Relaxed crystal structures

CuGa2TaN4 (Pmn21), relaxed in r2SCAN:
{"group": "Pmn2_1", "cell": {"a": 6.361, "b": 5.718, "c": 5.28}, "sites": [["Ga", "4b", 0.2522, 0.3452, 0], ["Cu", "2a", 0, 0.8588, 0.0084], ["Ta", "2a", 0, 0.1597, 0.4977], ["N", "2a", 0, 0.8272, 0.3955], ["N", "2a", 0, 0.2001, 0.8642], ["N", "4b", 0.2388, 0.337, 0.3687]]}

Ga38AsN37 (P3), relaxed in r2SCAN:
{"group": "P3", "cell": {"a": 13.966, "c": 5.216}, "sites": [["As", "1a", 0, 0, 0.3615], ["Ga", "1a", 0, 0, 0.9172], ["Ga", "1b", "1/3", "2/3", 0.5012], ["N", "1b", "1/3", "2/3", 0.8765], ["Ga", "3d", 0.1597, 0.8933, 0.0006], ["N", "3d", 0.1644, 0.891, 0.375], ["Ga", "3d", 0.8397, 0.1062, 0.0007], ["N", "3d", 0.8359, 0.1095, 0.375], ["Ga", "3d", 0.4207, 0.0531, 0.0006], ["N", "3d", 0.4211, 0.0534, 0.377], ["Ga", "3d", 0.5776, 0.9471, 0.0004], ["N", "3d", 0.5772, 0.9469, 0.377], ["Ga", "3d", 0.3168, 0.7894, 0.0007], ["N", "3d", 0.3185, 0.7894, 0.3761], ["Ga", "3d", 0.6824, 0.2104, 0.0007], ["N", "3d", 0.6813, 0.2111, 0.3761], ["Ga", "3d", 0.1439, 0.1645, 0.5028], ["N", "3d", 0.1306, 0.1493, 0.8705], ["Ga", "3d", 0.7545, 0.7192, 0.5006], ["N", "3d", 0.7551, 0.7199, 0.8772], ["Ga", "3d", 0.3925, 0.3035, 0.501], ["N", "3d", 0.3887, 0.301, 0.8765], ["Ga", "3d", 0.2316, 0.4103, 0.501], ["N", "3d", 0.2301, 0.4065, 0.8766], ["Ga", "3d", 0.4379, 0.9305, 0.5005], ["N", "3d", 0.4377, 0.9303, 0.8769], ["Ga", "3d", 0.5425, 0.194, 0.5005], ["N", "3d", 0.5428, 0.1936, 0.8768]]}

LiGaTe2 (Pna21), relaxed in r2SCAN:
{"group": "Pna2_1", "cell": {"a": 7.486, "b": 8.965, "c": 7.191}, "sites": [["Li", "4a", 0.0893, 0.6215, 0], ["Ga", "4a", 0.0731, 0.1263, 0.0018], ["Te", "4a", 0.0665, 0.1196, 0.369], ["Te", "4a", 0.0934, 0.6333, 0.3844]]}

Li7CuGa8Te16 (P-4), relaxed in r2SCAN:
{"group": "P-4", "cell": {"a": 8.906, "c": 11.931}, "sites": [["Cu", "1a", 0, 0, 0], ["Li", "1c", 0.5, 0.5, 0], ["Li", "2g", 0, 0.5, 0.4999], ["Li", "4h", 0.2505, 0.2493, 0.2487], ["Ga", "1b", 0, 0, 0.5], ["Ga", "1d", 0.5, 0.5, 0.5], ["Ga", "2g", 0, 0.5, 0.0007], ["Ga", "4h", 0.2468, 0.7525, 0.2485], ["Te", "4h", 0.2481, 0.9937, 0.1195], ["Te", "4h", 0.7573, 0.4917, 0.1252], ["Te", "4h", 0.7575, 0.9943, 0.6251], ["Te", "4h", 0.2565, 0.4906, 0.6262]]}
